Relaxed structures: P63/mmc Nd(0001) on I4/mmm Y2BiO2(001)

6 cells of Nd(0001) on 5 of Y2BiO2(001), with [11-20] along [010]; the film is strained by +4.5% and +0.5% in the plane and −3.0% along its normal. The learned potential PET-MAD placed the film on the substrate, for up to three pairs of terminations. DFT then relaxed up to 6 Å on each side of the interface, with the rest of the substrate held and the rest of the film rigid, and the same atoms of each slab alone.

The interface (Bi10Nd24O20Y20), relaxed in r2SCAN+rVV10:
74
Lattice="3.8552 0 0 0 19.2758 0 0 0 35.84" pbc="T T F"
Y 1.924 1.931 7.096
Y 1.924 5.787 7.096
Y 1.924 9.642 7.096
Y 1.924 13.497 7.096
Y 1.924 17.352 7.096
O 1.926 0.003 8.068
O 3.852 1.931 8.065
O 1.926 3.858 8.068
O 3.852 5.786 8.065
O 1.926 7.713 8.068
O 3.852 9.642 8.065
O 1.926 11.568 8.068
O 3.852 13.497 8.065
O 1.926 15.423 8.068
O 3.852 17.352 8.065
Y 3.85 0.001 9.293
Y 3.85 3.856 9.293
Y 3.85 7.712 9.293
Y 3.85 11.567 9.293
Y 3.85 15.422 9.293
Bi 1.928 1.928 11.354
Bi 1.928 5.783 11.354
Bi 1.928 9.638 11.354
Bi 1.928 13.493 11.354
Bi 1.928 17.348 11.354
Y 0 15.422 13.445
Y 0.004 0.013 13.507
Y 0.004 3.853 13.547
Y 0.001 7.697 13.528
Y 3.854 11.552 13.459
O 3.853 13.489 14.531
O 1.932 0.009 14.639
O 0.001 9.637 14.618
O 1.927 11.555 14.59
O 1.928 15.422 14.574
O 0.003 17.344 14.582
O 0.004 1.928 14.678
O 1.931 3.853 14.68
O 0.003 5.779 14.691
O 1.929 7.7 14.667
Y 1.924 13.493 15.628
Y 1.93 1.916 15.749
Y 1.928 9.655 15.694
Y 1.932 17.329 15.661
Y 1.932 5.778 15.76
Bi 3.823 11.949 17.911
Bi 0.011 15.154 17.885
Bi 0.014 18.869 17.92
Bi 0.006 8.108 17.985
Bi 0.021 3.83 18.058
Nd 1.906 1.457 19.61
Nd 2.014 6.154 19.603
Nd 1.859 10.125 19.761
Nd 1.99 16.93 19.786
Nd 1.88 13.563 20.213
Nd 0.151 3.737 21.295
Nd 3.463 8.559 22.58
Nd 0.647 18.214 22.764
Nd 0.85 11.681 22.974
Nd 3.17 15.044 23.063
Nd 2.61 1.762 23.267
Nd 1.487 5.755 23.256
Nd 0.914 1.236 25.981
Nd 2.841 4.449 25.981
Nd 0.914 7.662 25.981
Nd 2.841 10.874 25.981
Nd 0.914 14.087 25.981
Nd 2.841 17.3 25.981
Nd 2.836 2.364 28.724
Nd 0.908 5.576 28.724
Nd 2.836 8.789 28.724
Nd 0.908 12.002 28.724
Nd 2.836 15.214 28.724
Nd 0.908 18.427 28.724

The strained slab of P63/mmc Nd(0001) alone (Nd24), relaxed in r2SCAN+rVV10:
24
Lattice="3.8552 0 0 0 19.2758 0 0 0 21.6" pbc="T T F"
Nd 0.896 1.177 6.419
Nd 2.823 4.396 6.421
Nd 0.897 7.605 6.424
Nd 2.827 10.825 6.408
Nd 0.901 14.03 6.421
Nd 2.825 17.251 6.416
Nd 2.821 2.122 9.238
Nd 0.893 5.342 9.237
Nd 2.822 8.553 9.241
Nd 0.898 11.76 9.234
Nd 2.827 14.971 9.238
Nd 0.896 18.185 9.239
Nd 0.91 1.177 12.322
Nd 2.838 4.39 12.322
Nd 0.91 7.603 12.322
Nd 2.838 10.815 12.322
Nd 0.91 14.028 12.322
Nd 2.838 17.241 12.322
Nd 2.832 2.305 15.066
Nd 0.904 5.517 15.066
Nd 2.832 8.73 15.066
Nd 0.904 11.943 15.066
Nd 2.832 15.155 15.066
Nd 0.904 18.368 15.066

The interface (Bi10Nd24O20Y20), relaxed in r2SCAN+rVV10:
74
Lattice="3.8552 0 0 0 19.2758 0 0 0 38.4" pbc="T T F"
Bi 3.847 -0.001 7.651
Bi 3.847 3.854 7.651
Bi 3.847 7.71 7.651
Bi 3.847 11.565 7.651
Bi 3.847 15.42 7.651
Y 1.917 1.928 10.115
Y 1.917 5.783 10.115
Y 1.917 9.638 10.115
Y 1.917 13.493 10.115
Y 1.917 17.349 10.115
O 1.919 0.001 11.234
O 3.847 1.929 11.234
O 1.919 3.856 11.234
O 3.847 5.784 11.234
O 1.919 7.711 11.234
O 3.847 9.639 11.234
O 1.919 11.566 11.234
O 3.847 13.494 11.234
O 1.919 15.422 11.234
O 3.847 17.35 11.234
Y 3.845 0.002 12.321
Y 3.845 3.858 12.321
Y 3.845 7.713 12.321
Y 3.845 11.568 12.321
Y 3.845 15.423 12.321
Bi 1.928 1.928 14.531
Bi 1.928 5.783 14.531
Bi 1.928 9.638 14.531
Bi 1.928 13.493 14.531
Bi 1.928 17.348 14.531
Y 3.853 0.001 16.693
Y 0.005 3.855 16.705
Y 0.002 7.707 16.708
Y 0 11.567 16.697
Y 0.006 15.422 16.693
O 0.008 13.495 17.848
O 0.001 17.35 17.844
O 1.924 0 17.856
O 3.851 1.925 17.851
O 1.933 3.854 17.866
O 0.01 5.78 17.865
O 1.929 7.708 17.871
O 3.849 9.639 17.854
O 1.927 11.567 17.859
O 1.934 15.422 17.858
Y 1.919 1.92 18.887
Y 1.948 5.778 18.899
Y 1.911 9.644 18.887
Y 1.942 13.499 18.882
Y 1.928 17.349 18.88
Nd 2.871 2.888 22.436
Nd 0.794 12.44 22.4
Nd 2.857 15.679 22.357
Nd 0.797 18.938 22.357
Nd 0.799 6.061 22.479
Nd 2.844 9.247 22.478
Nd 0.88 14.739 25.24
Nd 2.751 17.945 25.229
Nd 0.878 1.885 25.267
Nd 2.725 5.102 25.291
Nd 0.864 8.318 25.299
Nd 2.746 11.527 25.267
Nd 2.814 2.83 28.279
Nd 0.887 6.043 28.279
Nd 2.814 9.255 28.279
Nd 0.887 12.468 28.279
Nd 2.814 15.68 28.279
Nd 0.887 18.893 28.279
Nd 2.808 0.745 31.023
Nd 0.881 3.957 31.023
Nd 2.808 7.17 31.023
Nd 0.881 10.382 31.023
Nd 2.808 13.595 31.023
Nd 0.881 16.808 31.023
